Relaxed structures: I4/mmm Ba2ZnN2(001) on Fm-3m SrTe(100)

5 cells of Ba2ZnN2(001) on 4 of SrTe(100), with [120] along [011]; the film is strained by +1.9% and +1.9% in the plane and −0.9% along its normal. The learned potential PET-MAD placed the film on the substrate, for up to three pairs of terminations. DFT then relaxed up to 6 Å on each side of the interface, with the rest of the substrate held and the rest of the film rigid, and the same atoms of each slab alone.

The interface (40 Ba, 40 N, 24 Sr, 24 Te and 20 Zn atoms), relaxed in r2SCAN+rVV10:
148
Lattice="9.446 0 0 0 9.446 0 0 0 57.6" pbc="T T F"
Te 0.004 0.004 7.065
Te 4.727 0.004 7.065
Te 0.004 4.727 7.065
Te 4.727 4.727 7.065
Sr 2.368 2.364 7.191
Sr 7.091 2.364 7.191
Sr 2.368 7.087 7.191
Sr 7.091 7.087 7.191
Sr 0.007 0.005 10.407
Sr 4.73 0.005 10.407
Te 2.365 2.365 10.45
Te 7.088 2.365 10.45
Sr 0.007 4.728 10.407
Sr 4.73 4.728 10.407
Te 2.365 7.089 10.45
Te 7.088 7.089 10.45
Te 0 0 13.757
Te 4.723 0 13.757
Sr 2.361 2.361 13.757
Sr 7.085 2.361 13.757
Te 0 4.723 13.757
Te 4.723 4.723 13.757
Sr 2.361 7.085 13.757
Sr 7.085 7.085 13.757
Sr 0 0 17.096
Sr 4.723 0 17.096
Te 2.361 2.361 17.096
Te 7.085 2.361 17.096
Sr 0 4.723 17.096
Sr 4.723 4.723 17.096
Te 2.361 7.085 17.096
Te 7.085 7.085 17.096
Te 4.713 9.44 20.349
Te 4.727 4.712 20.426
Sr 2.317 7.027 20.448
Sr 7.117 7.037 20.425
Te 0.007 9.443 20.402
Sr 2.328 2.407 20.485
Sr 7.122 2.387 20.458
Te 9.437 4.712 20.473
Sr 4.7 9.389 23.486
Sr 0.004 0.023 23.601
Sr 4.775 4.652 23.665
Te 2.355 7.074 23.835
Te 7.037 7.109 23.775
Te 7.077 2.282 23.88
Te 2.412 2.357 23.951
Sr 9.34 4.868 24.691
Ba 4.599 0.911 27.133
N 9.334 5.116 27.094
Ba 2.817 4.368 27.246
Ba 6.405 6.628 27.227
Ba 1.3 7.967 27.17
Ba 8.405 2.142 27.288
N 5.201 3.31 27.607
N 3.622 6.887 27.626
N 1.453 1.092 27.672
N 6.937 9.199 27.654
Zn 9.395 5.27 28.955
Zn 5.653 3.533 29.338
Zn 1.836 1.507 29.377
Zn 3.831 7.223 29.385
Zn 7.473 9.162 29.379
N 0.108 5.428 30.77
N 5.872 3.611 31.137
Ba 4.764 0.686 31.241
N 2.093 1.751 31.157
Ba 2.882 4.444 31.231
N 3.961 7.398 31.173
Ba 0.978 8.221 31.212
N 7.8 9.228 31.154
Ba 8.558 2.578 31.257
Ba 6.686 6.332 31.259
Ba 1.954 1.628 33.674
Ba 5.732 3.517 33.674
Ba 0.065 5.406 33.674
Ba 3.843 7.295 33.674
Ba 7.622 9.185 33.674
N 4.785 0.681 33.839
N 8.564 2.57 33.839
N 2.896 4.459 33.839
N 6.675 6.348 33.839
N 1.007 8.237 33.839
Zn 4.787 0.682 35.664
Zn 8.565 2.571 35.664
Zn 2.898 4.461 35.664
Zn 6.676 6.35 35.664
Zn 1.008 8.239 35.664
N 4.787 0.682 37.489
N 8.566 2.571 37.489
N 2.898 4.46 37.489
N 6.676 6.349 37.489
N 1.009 8.239 37.489
Ba 1.954 1.628 37.653
Ba 5.733 3.517 37.653
Ba 0.065 5.407 37.653
Ba 3.844 7.296 37.653
Ba 7.622 9.185 37.653
Ba 4.788 0.683 40.074
Ba 8.566 2.572 40.074
Ba 2.899 4.462 40.074
Ba 6.677 6.351 40.074
Ba 1.009 8.24 40.074
N 1.952 1.625 40.24
N 5.73 3.514 40.24
N 0.062 5.404 40.24
N 3.841 7.293 40.24
N 7.619 9.182 40.24
Zn 1.953 1.627 42.065
Zn 5.731 3.516 42.065
Zn 0.064 5.405 42.065
Zn 3.842 7.294 42.065
Zn 7.621 9.184 42.065
N 1.953 1.627 43.89
N 5.732 3.516 43.89
N 0.064 5.405 43.89
N 3.843 7.294 43.89
N 7.621 9.183 43.89
Ba 4.788 0.684 44.054
Ba 8.567 2.573 44.054
Ba 2.899 4.462 44.054
Ba 6.677 6.351 44.054
Ba 1.01 8.24 44.054
Ba 1.953 1.625 46.457
Ba 5.732 3.515 46.457
Ba 0.064 5.404 46.457
Ba 3.842 7.293 46.457
Ba 7.621 9.182 46.457
N 4.78 0.684 46.586
N 8.558 2.573 46.586
N 2.891 4.463 46.586
N 6.669 6.352 46.586
N 1.001 8.241 46.586
Zn 4.793 0.677 48.404
Zn 8.572 2.567 48.404
Zn 2.904 4.456 48.404
Zn 6.683 6.345 48.404
Zn 1.015 8.234 48.404
N 4.806 0.672 50.21
N 8.585 2.561 50.21
N 2.917 4.45 50.21
N 6.695 6.34 50.21
N 1.028 8.229 50.21
Ba 1.974 1.621 50.556
Ba 5.753 3.51 50.556
Ba 0.085 5.399 50.556
Ba 3.864 7.288 50.556
Ba 7.642 9.178 50.556

The strained slab of I4/mmm Ba2ZnN2(001) alone (40 Ba, 40 N and 20 Zn atoms), relaxed in r2SCAN+rVV10:
100
Lattice="9.446 0 0 0 9.446 0 0 0 38.4" pbc="T T F"
Ba 4.704 0.58 7.581
Ba 8.481 2.47 7.582
Ba 2.815 4.357 7.581
Ba 6.591 6.248 7.581
Ba 0.926 8.136 7.582
N 1.412 1.273 7.9
N 5.192 3.164 7.899
N 8.969 5.053 7.9
N 3.303 6.94 7.899
N 7.078 8.831 7.9
Zn 1.856 1.549 9.637
Zn 5.635 3.438 9.637
Zn 9.413 5.327 9.637
Zn 3.746 7.216 9.637
Zn 7.524 9.105 9.637
N 2.115 1.716 11.427
N 5.893 3.604 11.427
N 0.226 5.494 11.427
N 4.004 7.383 11.427
N 7.783 9.272 11.427
Ba 4.799 0.681 11.582
Ba 8.578 2.57 11.582
Ba 2.91 4.459 11.582
Ba 6.689 6.348 11.582
Ba 1.021 8.237 11.582
Ba 1.987 1.641 13.998
Ba 5.766 3.53 13.998
Ba 0.098 5.419 13.998
Ba 3.877 7.308 13.998
Ba 7.655 9.197 13.998
N 4.819 0.693 14.164
N 8.597 2.583 14.164
N 2.929 4.472 14.164
N 6.708 6.361 14.164
N 1.04 8.25 14.164
Zn 4.82 0.695 15.989
Zn 8.599 2.584 15.989
Zn 2.931 4.473 15.989
Zn 6.709 6.362 15.989
Zn 1.042 8.252 15.989
N 4.821 0.695 17.814
N 8.599 2.584 17.814
N 2.931 4.473 17.814
N 6.71 6.362 17.814
N 1.042 8.251 17.814
Ba 1.988 1.641 17.978
Ba 5.766 3.53 17.978
Ba 0.099 5.419 17.978
Ba 3.877 7.309 17.978
Ba 7.655 9.198 17.978
Ba 4.821 0.696 20.399
Ba 8.6 2.585 20.399
Ba 2.932 4.474 20.399
Ba 6.71 6.364 20.399
Ba 1.043 8.253 20.399
N 1.985 1.638 20.564
N 5.763 3.527 20.564
N 0.096 5.416 20.564
N 3.874 7.306 20.564
N 7.653 9.195 20.564
Zn 1.986 1.639 22.389
Zn 5.765 3.529 22.389
Zn 0.097 5.418 22.389
Zn 3.876 7.307 22.389
Zn 7.654 9.196 22.389
N 1.987 1.639 24.214
N 5.765 3.528 24.214
N 0.098 5.418 24.214
N 3.876 7.307 24.214
N 7.654 9.196 24.214
Ba 4.822 0.696 24.378
Ba 8.6 2.586 24.378
Ba 2.932 4.475 24.378
Ba 6.711 6.364 24.378
Ba 1.043 8.253 24.378
Ba 1.987 1.638 26.781
Ba 5.765 3.527 26.781
Ba 0.098 5.417 26.781
Ba 3.876 7.306 26.781
Ba 7.654 9.195 26.781
N 4.813 0.697 26.91
N 8.592 2.586 26.91
N 2.924 4.475 26.91
N 6.702 6.364 26.91
N 1.035 8.254 26.91
Zn 4.827 0.69 28.728
Zn 8.605 2.579 28.728
Zn 2.938 4.469 28.728
Zn 6.716 6.358 28.728
Zn 1.048 8.247 28.728
N 4.84 0.685 30.534
N 8.618 2.574 30.534
N 2.95 4.463 30.534
N 6.729 6.352 30.534
N 1.061 8.242 30.534
Ba 2.008 1.633 30.88
Ba 5.786 3.523 30.88
Ba 0.119 5.412 30.88
Ba 3.897 7.301 30.88
Ba 7.675 9.19 30.88
